Relaxed crystal structures

Y2Cl3 (C2/m), relaxed in r2SCAN+D4:
{"group": "C2/m", "cell": {"a": 15.138, "b": 3.838, "c": 10.091, "beta": 117.99}, "sites": [["Y", "4i", 0.0888, 0, 0.9489], ["Y", "4i", 0.6371, 0, 0.2925], ["Cl", "4i", 0.7292, 0, 0.1175], ["Cl", "4i", 0.4517, 0, 0.2666], ["Cl", "4i", 0.1588, 0, 0.5099]]}

Y2CCl3 (C2/m), relaxed in r2SCAN+D4:
{"group": "C2/m", "cell": {"a": 18.523, "b": 3.762, "c": 9.212, "beta": 115.49}, "sites": [["Y", "4i", 0.1337, 0, 0.9208], ["Y", "4i", 0.5536, 0, 0.1924], ["C", "4i", 0.0324, 0, 0.9789], ["Cl", "4i", 0.1328, 0, 0.4116], ["Cl", "4i", 0.7235, 0, 0.1405], ["Cl", "4i", 0.5681, 0, 0.6975]]}

Y3Cl7 (P3m1), relaxed in r2SCAN+D4:
{"group": "P3m1", "cell": {"a": 7.679, "c": 5.986}, "sites": [["Y", "3d", 0.1577, 0.8423, 0.5], ["Cl", "1b", "1/3", "2/3", 0.2409], ["Cl", "3d", 0.8348, 0.1652, 0.244], ["Cl", "3d", 0.4957, 0.5043, 0.7345]]}

YCl2 (C2/m), relaxed in r2SCAN+D4:
{"group": "C2/m", "cell": {"a": 13.1, "b": 7.637, "c": 6.243, "beta": 90.35}, "sites": [["Y", "4g", 0, 0.2153, 0], ["Y", "4i", 0.2377, 0, -0.0067], ["Cl", "4i", 0.0918, 0, 0.2936], ["Cl", "4i", 0.5828, 0, 0.2321], ["Cl", "8j", 0.8321, 0.264, 0.2525]]}

YAuCl6 (C2), relaxed in r2SCAN+D4:
{"group": "C2", "cell": {"a": 7.013, "b": 10.584, "c": 6.857, "beta": 113.65}, "sites": [["Au", "2a", 0, 0, 0], ["Y", "2a", 0, 0.3643, 0], ["Cl", "4c", 0.2143, 0.1545, 0.2185], ["Cl", "4c", 0.2571, 1.0002, 0.7134], ["Cl", "4c", 0.2281, 0.8446, 0.2021]]}

YAuCl6 (P1), no spin, relaxed in r2SCAN+D4:
{"group": "P1", "cell": {"a": 8.249, "b": 4.049, "c": 6.691, "alpha": 72.39, "beta": 83.65, "gamma": 79.69}, "sites": [["Y", "1a", 0, 0, 0], ["Au", "1a", 0.4642, 0.0706, 0.8895], ["Cl", "1a", 0.9713, 0.3713, 0.2748], ["Cl", "1a", 0.9302, 0.6546, 0.7531], ["Cl", "1a", 0.3055, 0.7734, 0.176], ["Cl", "1a", 0.2609, 1.049, 0.687], ["Cl", "1a", 0.6566, 0.0986, 0.108], ["Cl", "1a", 0.6044, 0.3697, 0.6006]]}

YAu2Cl7 (P1), no spin, relaxed in r2SCAN+D4:
{"group": "P1", "cell": {"a": 11.08, "b": 4.118, "c": 6.549, "alpha": 90.52, "beta": 115.75, "gamma": 88.88}, "sites": [["Y", "1a", 0, 0, 0], ["Au", "1a", 0.3569, 0.1813, 1.0457], ["Au", "1a", 0.6032, 0.7166, 0.9336], ["Cl", "1a", 0.0536, 0.5011, 0.2854], ["Cl", "1a", 0.8881, 0.5128, 0.7141], ["Cl", "1a", 0.2857, 0.9304, 0.2845], ["Cl", "1a", 0.1541, 0.0139, 0.757], ["Cl", "1a", 0.552, 0.3322, 0.3394], ["Cl", "1a", 0.4106, 0.4247, 0.7757], ["Cl", "1a", 0.781, 1.0559, 0.077]]}

YAu2Cl7 (P1), relaxed in r2SCAN+D4:
{"group": "P1", "cell": {"a": 11.081, "b": 4.118, "c": 6.551, "alpha": 90.51, "beta": 115.78, "gamma": 88.89}, "sites": [["Y", "1a", 0, 0, 0], ["Au", "1a", 0.3569, 0.1813, 0.0457], ["Au", "1a", 0.6031, 0.7165, 0.9335], ["Cl", "1a", 0.0537, 0.501, 0.2854], ["Cl", "1a", 0.8881, 0.5128, 0.7142], ["Cl", "1a", 0.2857, 0.9306, 0.2844], ["Cl", "1a", 0.154, 0.0138, 0.7571], ["Cl", "1a", 0.5521, 0.3323, 0.3392], ["Cl", "1a", 0.4105, 0.4246, 0.7756], ["Cl", "1a", 0.7811, 0.0556, 0.0769]]}
